Relaxed structures from a DFT study of the Si vacancy at the C core of the basal 90° Shockley partial in SiC (P63mc)

They can include metastable forms and reference structures, such as a clean host or a free molecule. Learned potentials proposed many of the starting structures, and made any amorphous part.

The defect in the dipole's cell (C448Si447), relaxed in r2SCAN:
895
Lattice="19.5527 -20.1928 -1.5565 17.7566 20.1928 1.5522 0 0 12.3107" pbc="T T T"
C 8.898 -5.503 -0.067
C 17.578 -17.966 -0.012
Si 19.368 -17.341 -0.007
C 19.453 -15.449 -0.008
Si 15.937 -14.797 -0.01
Si 21.24 -14.821 -0.007
C 15.969 -12.908 -0.011
C 21.282 -12.919 -0.009
Si 14.204 -12.279 -0.012
Si 19.51 -12.288 -0.01
Si 24.849 -12.302 -0.014
C 14.205 -10.407 -0.014
C 19.52 -10.396 -0.01
C 24.864 -10.392 -0.01
Si 12.429 -9.797 -0.016
Si 17.742 -9.768 -0.011
Si 23.082 -9.752 -0.01
Si 28.432 -9.757 -0.012
C 12.414 -7.925 -0.023
C 17.722 -7.876 -0.012
C 23.076 -7.842 -0.009
C 28.443 -7.828 -0.006
Si 8.886 -7.353 -0.038
Si 14.176 -7.296 -0.017
Si 19.49 -7.242 -0.01
Si 24.858 -7.195 -0.007
Si 30.236 -7.204 -0.015
C 14.14 -5.424 -0.016
C 19.438 -5.352 -0.01
C 24.83 -5.283 -0.003
C 30.263 -5.287 -0.02
Si 10.656 -4.901 -0.029
Si 5.42 -4.804 -0.023
Si 15.879 -4.755 -0.011
Si 21.202 -4.705 -0.01
Si 32.084 -4.689 -0.011
Si 26.62 -4.616 0.032
C 10.687 -3.077 -0.026
C 5.509 -2.914 -0.019
C 15.779 -2.863 -0.005
C 21.086 -2.81 -0.013
C 32.166 -2.784 -0.016
Si 13.992 -2.267 -0.003
Si 3.804 -2.233 0.011
Si 19.265 -2.199 -0.008
Si 24.641 -2.114 0.012
Si 30.377 -2.108 -0.028
C 13.747 -0.379 0.017
C 19.051 -0.314 -0.005
C 36.015 -0.303 -0.004
C 26.564 -2.682 0.092
C 4.074 -0.341 0.074
Si 11.903 0.2 0.055
Si 5.955 0.252 0.122
Si 27.167 0.537 0.371
C 8.113 -2.993 1.349
Si 25.076 0.535 1.403
C 20.229 -17.978 1.535
Si 22.035 -17.358 1.541
C 22.116 -15.462 1.535
C 16.804 -15.434 1.528
Si 18.582 -14.809 1.53
Si 23.914 -14.842 1.531
C 13.324 -12.886 1.528
C 18.622 -12.913 1.529
C 23.951 -12.931 1.528
Si 16.855 -12.284 1.527
Si 22.176 -12.291 1.53
C 11.549 -10.415 1.524
C 16.861 -10.402 1.526
C 22.19 -10.391 1.529
C 27.538 -10.402 1.527
Si 9.772 -9.81 1.522
Si 15.085 -9.783 1.526
Si 20.407 -9.761 1.529
Si 25.759 -9.749 1.529
C 9.767 -7.946 1.508
C 15.066 -7.902 1.524
C 20.392 -7.862 1.529
C 25.762 -7.827 1.531
Si 11.533 -7.334 1.522
Si 16.826 -7.261 1.527
Si 22.167 -7.223 1.53
Si 27.55 -7.185 1.537
C 11.517 -5.476 1.524
C 6.273 -5.441 1.511
C 16.776 -5.376 1.529
C 22.12 -5.329 1.531
C 27.558 -5.265 1.548
Si 8.05 -4.855 1.45
Si 13.258 -4.814 1.525
Si 18.529 -4.728 1.529
Si 23.893 -4.674 1.534
Si 29.387 -4.655 1.534
C 2.899 -2.865 1.54
C 13.199 -2.937 1.536
C 18.413 -2.835 1.531
C 23.775 -2.78 1.535
C 29.456 -2.758 1.534
Si 11.427 -2.382 1.522
Si 6.41 -2.338 1.516
Si 16.61 -2.221 1.537
Si 21.938 -2.174 1.531
Si 33.121 -2.174 1.528
C 21.689 -0.292 1.528
C 33.363 -0.281 1.501
Si 19.889 0.328 1.537
Si 35.164 0.336 1.525
Si 29.926 0.394 1.524
C 14.365 2.167 1.548
C 19.719 2.22 1.54
C 8.86 2.332 1.505
Si 10.704 2.705 1.537
Si 16.14 2.815 1.543
Si 21.463 2.865 1.538
Si 31.856 2.892 1.544
C 10.67 4.643 1.54
C 5.242 4.706 1.544
C 16.058 4.706 1.542
C 21.391 4.75 1.544
C 31.919 4.777 1.543
Si 7.047 5.324 1.522
Si 12.453 5.303 1.543
Si 17.829 5.352 1.542
Si 28.423 5.456 1.548
C 7.072 7.242 1.534
C 12.437 7.219 1.543
C 17.793 7.249 1.543
C 23.116 7.284 1.546
C 28.424 7.32 1.542
Si 10.651 7.854 1.542
Si 16.007 7.866 1.543
Si 21.339 7.889 1.544
Si 26.649 7.915 1.547
C 10.657 9.774 1.544
C 16.005 9.762 1.544
C 21.329 9.768 1.542
C 26.643 9.776 1.536
Si 14.228 10.4 1.545
Si 19.559 10.397 1.543
Si 24.868 10.385 1.538
C 14.253 12.308 1.548
C 19.576 12.289 1.544
C 24.869 12.253 1.533
Si 16.043 12.929 1.547
Si 21.353 12.903 1.541
C 16.101 14.824 1.549
C 21.399 14.787 1.542
Si 17.897 15.451 1.549
Si 27.662 -2.092 1.608
C 11.253 -0.551 1.593
C 1.353 -0.314 1.552
C 16.378 -0.336 1.55
Si 3.162 0.308 1.567
Si 14.546 0.273 1.57
C 3.348 2.2 1.556
C 30.081 2.287 1.558
C 24.907 2.387 1.55
Si 5.171 2.808 1.555
Si 26.659 2.991 1.602
C 26.661 4.846 1.573
Si 23.142 5.404 1.55
C 18.011 17.347 1.555
Si 16.262 17.994 1.553
C 28.156 -0.239 1.737
C 6.83 -0.491 1.767
C 8.204 -0.488 2.559
Si 8.851 -2.316 2.887
Si 8.884 -7.339 3.041
C 8.883 -5.479 3.014
Si 10.624 -4.847 3.049
Si 24.682 -2.118 3.044
C 24.408 -0.236 3
C 30.82 -0.249 3.015
Si 22.551 0.361 3.047
Si 7.891 2.792 3.036
C 17.574 -17.965 3.067
Si 19.364 -17.341 3.072
C 19.45 -15.448 3.07
Si 15.947 -14.784 3.068
Si 21.237 -14.82 3.071
C 15.976 -12.9 3.068
C 21.28 -12.918 3.069
Si 14.207 -12.282 3.068
Si 19.509 -12.288 3.069
Si 24.849 -12.299 3.067
C 14.207 -10.41 3.066
C 19.52 -10.396 3.068
C 24.864 -10.39 3.068
Si 12.432 -9.801 3.063
Si 17.741 -9.769 3.067
Si 23.082 -9.751 3.068
Si 28.432 -9.755 3.069
C 12.421 -7.934 3.057
C 17.721 -7.877 3.066
C 23.076 -7.841 3.069
C 28.443 -7.827 3.077
Si 14.178 -7.295 3.062
Si 19.49 -7.242 3.068
Si 24.859 -7.196 3.07
Si 30.236 -7.204 3.077
C 14.141 -5.422 3.064
C 19.437 -5.353 3.069
C 24.833 -5.286 3.07
C 30.265 -5.287 3.085
Si 5.422 -4.804 3.058
Si 15.879 -4.753 3.068
Si 21.2 -4.707 3.069
Si 32.091 -4.697 3.075
Si 26.623 -4.618 3.076
C 10.591 -2.963 3.056
C 5.517 -2.92 3.061
C 15.776 -2.86 3.075
C 21.08 -2.815 3.069
C 32.186 -2.802 3.079
C 26.572 -2.687 3.078
Si 13.985 -2.26 3.079
Si 3.801 -2.24 3.075
Si 19.263 -2.2 3.071
Si 30.415 -2.112 3.071
C 13.688 -0.378 3.128
C 3.994 -0.341 3.104
C 19.04 -0.316 3.068
C 36.005 -0.302 3.075
Si 0.508 0.323 3.093
Si 17.237 0.308 3.078
Si 32.565 0.36 3.053
C 11.635 2.097 3.092
C 6.05 2.158 3.089
C 17.061 2.201 3.078
C 22.35 2.247 3.08
C 32.709 2.254 3.077
C 27.524 2.376 3.148
Si 13.433 2.768 3.087
Si 18.817 2.842 3.076
Si 24.066 2.93 3.1
Si 34.484 2.869 3.078
Si 29.274 2.997 3.093
C 7.929 4.697 3.065
C 13.364 4.671 3.083
C 18.734 4.729 3.079
C 24.026 4.801 3.1
C 29.297 4.849 3.082
Si 9.748 5.286 3.074
Si 15.146 5.328 3.082
Si 20.495 5.374 3.081
Si 25.779 5.444 3.106
Si 31.068 5.433 3.082
C 9.754 7.215 3.08
C 15.116 7.234 3.083
C 20.46 7.263 3.082
C 25.767 7.311 3.09
Si 7.974 7.871 3.078
Si 13.328 7.857 3.083
Si 18.679 7.878 3.081
Si 23.992 7.905 3.084
Si 29.308 7.915 3.081
C 13.33 9.765 3.084
C 18.672 9.766 3.081
C 23.983 9.772 3.078
Si 11.552 10.42 3.084
Si 16.898 10.398 3.083
Si 22.213 10.395 3.08
C 11.57 12.344 3.087
C 16.922 12.298 3.085
C 22.223 12.277 3.078
Si 18.704 12.92 3.083
Si 23.998 12.878 3.071
Si 13.369 12.951 3.085
C 18.761 14.81 3.086
C 13.415 14.852 3.086
Si 20.547 15.432 3.083
Si 15.226 15.467 3.087
C 15.333 17.366 3.089
Si 18.92 17.981 3.094
Si 11.771 0.197 3.181
Si 5.787 0.267 3.152
Si 27.874 0.564 3.443
Si 8.34 0.27 4.318
Si 8.03 -4.855 4.547
C 8.074 -2.989 4.48
Si 29.97 0.539 4.473
C 8.776 2.12 4.537
C 20.227 -17.978 4.611
Si 22.031 -17.356 4.617
C 22.113 -15.461 4.61
C 16.802 -15.436 4.607
Si 18.581 -14.81 4.61
Si 23.911 -14.84 4.608
C 13.32 -12.893 4.607
C 18.622 -12.914 4.608
C 23.949 -12.93 4.605
Si 16.855 -12.284 4.607
Si 22.175 -12.291 4.607
C 11.549 -10.414 4.601
C 16.86 -10.401 4.606
C 22.189 -10.391 4.607
C 27.538 -10.401 4.606
Si 9.773 -9.809 4.596
Si 15.085 -9.781 4.604
Si 20.408 -9.76 4.607
Si 25.759 -9.747 4.607
C 9.767 -7.946 4.58
C 15.066 -7.899 4.603
C 20.394 -7.86 4.606
C 25.761 -7.825 4.61
Si 11.532 -7.33 4.587
Si 16.826 -7.261 4.605
Si 22.17 -7.221 4.608
Si 27.545 -7.175 4.615
C 6.266 -5.453 4.591
C 11.514 -5.468 4.58
C 16.776 -5.376 4.606
C 22.127 -5.324 4.608
C 27.536 -5.241 4.627
Si 13.254 -4.808 4.599
Si 18.529 -4.728 4.608
Si 23.904 -4.667 4.607
Si 29.341 -4.603 4.61
C 2.902 -2.86 4.616
C 13.19 -2.927 4.609
C 18.414 -2.835 4.61
C 23.81 -2.764 4.598
C 29.339 -2.63 4.606
Si 11.424 -2.376 4.619
Si 6.391 -2.285 4.604
Si 16.614 -2.221 4.612
Si 21.95 -2.172 4.601
Si 33.132 -2.175 4.609
C 1.367 -0.315 4.638
C 16.4 -0.335 4.617
C 21.69 -0.292 4.577
C 33.364 -0.283 4.607
Si 14.587 0.281 4.629
Si 19.888 0.328 4.597
Si 35.162 0.337 4.618
Si 25.116 0.387 4.599
C 3.36 2.194 4.642
C 14.387 2.174 4.619
C 19.714 2.22 4.614
C 24.954 2.285 4.632
C 30.139 2.389 4.622
Si 10.669 2.692 4.607
Si 5.185 2.798 4.646
Si 16.152 2.821 4.617
Si 21.457 2.866 4.615
Si 31.89 2.934 4.618
C 10.647 4.624 4.617
C 5.246 4.702 4.63
C 16.065 4.711 4.619
C 21.388 4.751 4.62
C 26.659 4.833 4.648
C 31.938 4.806 4.619
Si 7.048 5.328 4.615
Si 12.445 5.295 4.619
Si 17.834 5.355 4.619
Si 23.136 5.417 4.626
Si 28.423 5.446 4.631
C 7.072 7.245 4.62
C 12.432 7.215 4.621
C 17.795 7.251 4.62
C 23.112 7.292 4.623
C 28.423 7.313 4.622
Si 10.65 7.858 4.619
Si 16.01 7.868 4.62
Si 21.337 7.892 4.62
Si 26.649 7.913 4.625
C 10.657 9.776 4.622
C 16.006 9.764 4.621
C 21.328 9.77 4.618
C 26.643 9.774 4.614
Si 14.229 10.404 4.622
Si 19.558 10.399 4.62
Si 24.868 10.387 4.615
C 14.253 12.311 4.624
C 19.576 12.29 4.621
C 24.869 12.258 4.609
Si 16.043 12.93 4.623
Si 21.352 12.904 4.618
C 16.1 14.825 4.625
C 21.4 14.787 4.618
Si 17.897 15.452 4.625
C 18.011 17.351 4.631
Si 16.258 17.995 4.629
Si 27.38 -2.063 4.674
C 6.595 -0.384 4.7
Si 3.186 0.303 4.665
Si 26.665 2.972 4.675
C 11.018 -0.544 4.827
C 26.892 -0.232 4.799
C 9.488 -0.542 5.502
Si 8.98 -2.378 5.964
C 17.577 -17.966 6.143
Si 19.367 -17.342 6.149
C 19.451 -15.449 6.148
Si 15.937 -14.798 6.145
Si 21.238 -14.821 6.15
C 15.969 -12.908 6.145
C 21.281 -12.919 6.147
Si 14.204 -12.28 6.143
Si 19.51 -12.288 6.146
Si 24.849 -12.303 6.143
C 14.205 -10.407 6.142
C 19.52 -10.396 6.145
C 24.864 -10.393 6.146
Si 12.43 -9.796 6.139
Si 17.743 -9.768 6.144
Si 23.083 -9.752 6.146
Si 28.433 -9.755 6.145
C 12.415 -7.924 6.133
C 17.723 -7.876 6.143
C 23.076 -7.842 6.147
C 28.444 -7.827 6.149
Si 8.885 -7.35 6.116
Si 14.175 -7.29 6.14
Si 19.491 -7.242 6.145
Si 24.858 -7.195 6.149
Si 30.237 -7.204 6.141
C 8.893 -5.5 6.086
C 14.136 -5.413 6.142
C 19.439 -5.352 6.145
C 30.263 -5.287 6.136
Si 10.649 -4.89 6.13
Si 5.415 -4.807 6.129
Si 15.879 -4.753 6.145
Si 21.203 -4.705 6.145
Si 32.085 -4.689 6.145
C 10.656 -3.058 6.138
C 5.498 -2.922 6.128
C 21.088 -2.81 6.142
C 32.167 -2.784 6.139
Si 19.268 -2.199 6.146
Si 30.378 -2.108 6.127
C 19.055 -0.313 6.147
C 24.23 -0.26 6.103
C 36.016 -0.304 6.15
C 30.644 -0.217 6.08
Si 22.485 0.351 6.127
Si 32.498 0.37 6.125
C 11.681 2.12 6.142
Si 7.941 2.745 6.119
C 7.948 4.663 6.144
Si 23.995 12.872 6.149
C 24.83 -5.283 6.153
Si 26.62 -4.616 6.187
C 15.779 -2.862 6.151
C 26.564 -2.682 6.247
Si 13.995 -2.26 6.151
Si 3.797 -2.234 6.163
Si 24.641 -2.114 6.167
C 13.784 -0.372 6.173
C 4.052 -0.34 6.226
Si 11.99 0.224 6.21
Si 0.504 0.323 6.168
Si 17.241 0.309 6.158
C 6.089 2.153 6.196
C 17.062 2.202 6.159
C 22.34 2.247 6.15
C 32.697 2.255 6.156
C 27.511 2.353 6.227
Si 13.459 2.792 6.151
Si 18.819 2.84 6.156
Si 24.061 2.934 6.154
Si 29.265 2.945 6.176
Si 34.479 2.866 6.159
C 13.376 4.686 6.157
C 18.735 4.729 6.158
C 24.023 4.803 6.158
C 29.29 4.818 6.168
Si 9.753 5.29 6.153
Si 15.155 5.337 6.157
Si 20.496 5.373 6.159
Si 25.778 5.442 6.18
Si 31.061 5.422 6.16
C 9.755 7.217 6.157
C 15.12 7.239 6.159
C 20.46 7.263 6.159
C 25.766 7.309 6.166
Si 7.975 7.875 6.157
Si 13.331 7.859 6.158
Si 18.68 7.878 6.159
Si 23.991 7.904 6.162
Si 29.308 7.917 6.159
C 13.333 9.765 6.16
C 18.672 9.766 6.159
C 23.983 9.772 6.155
Si 11.555 10.416 6.162
Si 16.898 10.399 6.16
Si 22.212 10.393 6.157
C 11.576 12.334 6.165
C 16.921 12.298 6.162
C 22.221 12.274 6.156
Si 13.371 12.949 6.165
Si 18.703 12.92 6.161
C 13.421 14.848 6.168
C 18.76 14.812 6.162
Si 20.547 15.435 6.16
Si 15.229 15.466 6.166
C 15.34 17.364 6.169
Si 18.921 17.982 6.172
Si 5.92 0.254 6.285
Si 27.167 0.537 6.527
Si 9.41 0.213 7.339
C 8.079 -3.02 7.513
Si 8.036 -4.87 7.608
Si 25.075 0.535 7.558
C 8.966 2.107 7.584
C 20.228 -17.98 7.691
Si 22.034 -17.36 7.696
C 22.115 -15.463 7.69
C 16.804 -15.434 7.684
Si 18.581 -14.809 7.685
Si 23.913 -14.846 7.685
C 13.324 -12.886 7.683
C 18.622 -12.913 7.684
C 23.95 -12.934 7.684
Si 16.855 -12.284 7.683
Si 22.175 -12.292 7.685
C 11.548 -10.414 7.679
C 16.86 -10.402 7.682
C 22.19 -10.392 7.685
C 27.539 -10.403 7.683
Si 9.772 -9.809 7.676
Si 15.085 -9.782 7.68
Si 20.408 -9.761 7.684
Si 25.76 -9.75 7.684
C 9.766 -7.944 7.662
C 15.067 -7.901 7.677
C 20.392 -7.862 7.684
C 25.763 -7.828 7.687
Si 11.533 -7.331 7.676
Si 16.827 -7.261 7.681
Si 22.168 -7.224 7.685
Si 27.55 -7.184 7.692
C 6.262 -5.451 7.667
C 11.515 -5.471 7.676
C 16.778 -5.376 7.682
C 22.12 -5.329 7.686
C 27.558 -5.265 7.703
Si 13.247 -4.795 7.678
Si 18.531 -4.728 7.684
Si 23.893 -4.674 7.689
Si 29.387 -4.655 7.689
C 2.897 -2.868 7.695
C 13.175 -2.904 7.688
C 18.418 -2.835 7.685
C 23.776 -2.78 7.691
C 29.457 -2.758 7.689
Si 6.377 -2.356 7.673
Si 11.403 -2.319 7.671
Si 16.618 -2.22 7.689
Si 21.938 -2.174 7.687
Si 33.121 -2.174 7.683
C 11.157 -0.428 7.728
C 1.348 -0.316 7.709
C 16.398 -0.334 7.704
C 21.689 -0.292 7.684
C 33.363 -0.282 7.657
Si 3.153 0.305 7.727
Si 14.582 0.281 7.724
Si 19.889 0.328 7.693
Si 35.165 0.335 7.68
Si 29.926 0.394 7.679
C 3.349 2.197 7.713
C 14.378 2.175 7.702
C 19.718 2.22 7.695
C 30.081 2.287 7.714
C 24.907 2.387 7.706
Si 5.175 2.804 7.71
Si 10.751 2.76 7.676
Si 16.148 2.82 7.699
Si 21.463 2.865 7.694
Si 31.856 2.892 7.7
C 5.243 4.705 7.702
C 10.684 4.663 7.692
C 16.063 4.711 7.698
C 21.391 4.75 7.699
C 26.661 4.846 7.728
C 31.919 4.777 7.699
Si 7.05 5.317 7.68
Si 12.466 5.316 7.697
Si 17.833 5.355 7.697
Si 23.142 5.404 7.705
Si 28.423 5.456 7.703
C 7.073 7.238 7.693
C 12.441 7.227 7.698
C 17.795 7.25 7.698
C 23.116 7.284 7.701
C 28.423 7.32 7.697
Si 10.652 7.857 7.698
Si 16.01 7.869 7.699
Si 21.339 7.889 7.698
Si 26.648 7.915 7.702
C 10.657 9.775 7.701
C 16.006 9.764 7.7
C 21.329 9.767 7.696
C 26.643 9.776 7.691
Si 14.229 10.402 7.701
Si 19.558 10.397 7.698
Si 24.867 10.385 7.693
C 14.254 12.309 7.703
C 19.575 12.289 7.699
C 24.868 12.254 7.687
Si 16.043 12.93 7.702
Si 21.35 12.902 7.695
C 16.101 14.824 7.704
C 21.395 14.784 7.695
Si 17.898 15.451 7.704
C 18.013 17.348 7.709
Si 16.262 17.994 7.707
Si 27.662 -2.092 7.763
Si 26.659 2.991 7.757
C 6.728 -0.515 7.896
C 28.156 -0.239 7.892
C 8.242 -0.511 8.571
Si 8.817 -2.341 9.062
Si 7.937 2.722 9.146
C 17.573 -17.965 9.223
Si 19.364 -17.341 9.227
C 19.449 -15.448 9.225
Si 15.947 -14.784 9.223
Si 21.237 -14.82 9.226
C 15.976 -12.9 9.223
C 21.28 -12.918 9.224
Si 14.207 -12.281 9.223
Si 19.509 -12.288 9.224
Si 24.851 -12.306 9.219
C 14.207 -10.41 9.22
C 19.52 -10.396 9.223
C 24.866 -10.394 9.223
Si 12.432 -9.801 9.216
Si 17.742 -9.769 9.222
Si 23.083 -9.753 9.224
Si 28.433 -9.757 9.224
C 12.421 -7.934 9.209
C 17.722 -7.877 9.221
C 23.077 -7.843 9.224
C 28.443 -7.828 9.232
Si 8.885 -7.34 9.197
Si 14.178 -7.293 9.213
Si 19.49 -7.243 9.223
Si 24.859 -7.196 9.225
Si 30.237 -7.204 9.233
C 8.882 -5.481 9.17
C 14.142 -5.419 9.21
C 19.437 -5.353 9.224
C 24.833 -5.287 9.225
C 30.265 -5.288 9.241
Si 5.417 -4.814 9.217
Si 10.623 -4.839 9.194
Si 15.881 -4.753 9.22
Si 21.201 -4.707 9.224
Si 32.091 -4.697 9.231
Si 26.623 -4.619 9.232
C 5.506 -2.935 9.226
C 10.584 -2.95 9.197
C 15.783 -2.86 9.224
C 21.081 -2.815 9.224
C 32.186 -2.802 9.234
C 26.572 -2.687 9.234
Si 13.996 -2.257 9.226
Si 3.794 -2.246 9.236
Si 19.264 -2.2 9.227
Si 24.682 -2.118 9.199
Si 30.415 -2.112 9.226
C 19.042 -0.316 9.226
C 36.004 -0.302 9.232
C 24.407 -0.236 9.155
C 30.82 -0.249 9.17
Si 17.241 0.308 9.238
Si 22.55 0.361 9.203
Si 32.565 0.359 9.208
C 6.065 2.133 9.232
C 11.66 2.113 9.242
C 17.061 2.202 9.237
C 22.349 2.247 9.235
C 32.709 2.253 9.233
Si 13.448 2.78 9.245
Si 18.817 2.842 9.233
Si 34.483 2.869 9.233
Si 29.274 2.997 9.248
C 7.949 4.644 9.196
C 13.372 4.679 9.238
C 18.735 4.729 9.236
C 29.297 4.849 9.238
Si 9.755 5.28 9.228
Si 15.152 5.333 9.238
Si 20.495 5.374 9.237
Si 31.067 5.433 9.237
C 9.755 7.21 9.236
C 15.119 7.237 9.238
C 20.46 7.263 9.237
C 25.767 7.311 9.245
Si 7.976 7.869 9.232
Si 13.33 7.859 9.24
Si 18.68 7.878 9.237
Si 23.991 7.905 9.24
Si 29.308 7.915 9.236
C 13.331 9.766 9.241
C 18.672 9.765 9.237
C 23.983 9.771 9.233
Si 11.553 10.42 9.24
Si 16.898 10.398 9.239
Si 22.211 10.393 9.235
C 11.57 12.344 9.243
C 16.921 12.297 9.24
C 22.22 12.273 9.234
Si 18.703 12.919 9.239
Si 23.993 12.872 9.226
Si 13.369 12.951 9.241
C 18.759 14.809 9.241
C 13.416 14.851 9.241
Si 20.545 15.43 9.238
Si 15.227 15.467 9.243
C 15.334 17.366 9.244
C 13.723 -0.373 9.271
C 3.977 -0.347 9.27
Si 5.768 0.239 9.303
Si 11.867 0.209 9.298
Si 0.507 0.322 9.251
C 27.524 2.376 9.303
Si 24.066 2.93 9.255
C 24.026 4.801 9.255
Si 25.779 5.445 9.262
Si 18.918 17.98 9.25
Si 27.874 0.564 9.598
Si 8.347 0.218 10.373
Si 29.97 0.539 10.628
C 9.767 -7.947 10.736
Si 11.533 -7.331 10.739
C 6.265 -5.458 10.75
C 11.517 -5.469 10.726
Si 8.031 -4.864 10.708
C 8.071 -3.005 10.652
C 21.69 -0.292 10.734
C 8.789 2.072 10.691
C 20.228 -17.977 10.765
Si 22.033 -17.355 10.77
C 22.115 -15.461 10.764
C 16.802 -15.436 10.763
Si 18.581 -14.81 10.765
Si 23.914 -14.843 10.759
C 13.321 -12.893 10.762
C 18.622 -12.914 10.763
C 23.95 -12.933 10.758
Si 16.856 -12.284 10.763
Si 22.176 -12.292 10.762
C 11.549 -10.414 10.756
C 16.86 -10.401 10.761
C 22.19 -10.392 10.762
C 27.538 -10.406 10.759
Si 9.773 -9.81 10.751
Si 15.085 -9.781 10.758
Si 20.408 -9.76 10.762
Si 25.76 -9.749 10.762
C 15.066 -7.9 10.755
C 20.394 -7.86 10.762
C 25.761 -7.826 10.765
Si 16.826 -7.261 10.759
Si 22.17 -7.221 10.763
Si 27.545 -7.176 10.77
C 16.776 -5.376 10.76
C 22.126 -5.324 10.763
C 27.536 -5.242 10.782
Si 13.263 -4.818 10.75
Si 18.529 -4.728 10.763
Si 23.904 -4.667 10.762
Si 29.341 -4.603 10.766
C 2.901 -2.862 10.778
C 13.216 -2.945 10.753
C 18.413 -2.836 10.765
C 23.809 -2.764 10.754
C 29.339 -2.63 10.761
Si 11.46 -2.408 10.756
Si 6.395 -2.298 10.762
Si 16.614 -2.221 10.767
Si 21.949 -2.172 10.757
Si 33.132 -2.175 10.765
Si 27.38 -2.063 10.829
C 6.624 -0.403 10.845
C 1.366 -0.316 10.8
C 16.397 -0.336 10.777
C 33.363 -0.283 10.763
Si 3.185 0.3 10.826
Si 14.581 0.278 10.791
Si 19.887 0.327 10.755
Si 35.161 0.336 10.774
Si 25.116 0.388 10.754
C 3.362 2.192 10.794
C 14.382 2.172 10.781
C 19.714 2.22 10.771
C 24.954 2.285 10.787
C 30.139 2.389 10.777
Si 10.672 2.674 10.762
Si 5.191 2.785 10.788
Si 16.149 2.819 10.777
Si 21.457 2.865 10.771
Si 31.89 2.934 10.774
Si 26.665 2.972 10.83
C 10.647 4.612 10.771
C 5.249 4.691 10.778
C 16.063 4.709 10.776
C 21.388 4.751 10.776
C 26.659 4.833 10.804
C 31.938 4.806 10.775
Si 7.055 5.304 10.751
Si 12.444 5.29 10.775
Si 17.833 5.354 10.776
Si 23.136 5.417 10.782
Si 28.423 5.445 10.786
C 7.075 7.229 10.765
C 12.431 7.212 10.775
C 17.795 7.25 10.776
C 23.112 7.291 10.778
C 28.423 7.313 10.777
Si 10.649 7.854 10.775
Si 16.009 7.867 10.777
Si 21.337 7.891 10.776
Si 26.649 7.913 10.78
C 10.657 9.773 10.778
C 16.006 9.763 10.778
C 21.327 9.769 10.774
C 26.643 9.774 10.769
Si 14.229 10.403 10.778
Si 19.557 10.397 10.776
Si 24.868 10.386 10.77
C 14.253 12.311 10.78
C 19.574 12.288 10.777
C 24.869 12.256 10.764
Si 16.043 12.93 10.779
Si 21.35 12.9 10.774
C 16.1 14.825 10.781
C 21.395 14.782 10.775
Si 17.897 15.452 10.781
C 18.011 17.35 10.788
Si 16.258 17.994 10.786
C 11.082 -0.574 10.878
C 26.892 -0.232 10.954
C 9.621 -0.72 11.254
Si 9.032 -2.353 12.106
C 30.644 -0.217 12.235
C 24.23 -0.26 12.258
Si 0.503 0.324 12.325
Si 17.233 0.307 12.318
Si 22.486 0.351 12.283
Si 32.498 0.37 12.281
C 6.079 2.143 12.347
C 11.646 2.092 12.308
C 17.059 2.2 12.317
C 22.341 2.247 12.306
C 32.697 2.255 12.311
Si 7.914 2.725 12.264
Si 13.437 2.774 12.313
Si 18.817 2.839 12.313
Si 24.061 2.934 12.309
Si 29.266 2.945 12.331
Si 34.479 2.866 12.315
C 7.943 4.659 12.289
C 13.366 4.673 12.314
C 18.734 4.727 12.314
C 24.024 4.803 12.313
C 29.29 4.818 12.324
Si 9.751 5.276 12.309
Si 15.147 5.329 12.313
Si 20.495 5.372 12.315
Si 25.779 5.442 12.335
Si 31.061 5.422 12.315
C 9.755 7.209 12.313
C 15.117 7.234 12.314
C 20.46 7.262 12.315
C 25.767 7.309 12.321
Si 7.975 7.867 12.308
Si 13.329 7.855 12.314
Si 18.679 7.877 12.315
Si 23.991 7.904 12.317
Si 29.308 7.917 12.314
C 13.332 9.762 12.316
C 18.672 9.765 12.315
C 23.983 9.771 12.311
Si 11.555 10.415 12.317
Si 16.898 10.398 12.317
Si 22.212 10.392 12.313
C 11.576 12.333 12.32
C 16.921 12.298 12.318
C 22.22 12.273 12.312
Si 13.371 12.948 12.321
Si 18.703 12.92 12.317
Si 23.995 12.869 12.306
C 13.421 14.848 12.323
C 18.76 14.811 12.319
Si 20.547 15.433 12.318
Si 15.229 15.466 12.322
C 15.34 17.364 12.325
Si 18.921 17.981 12.331
C 27.512 2.353 12.382
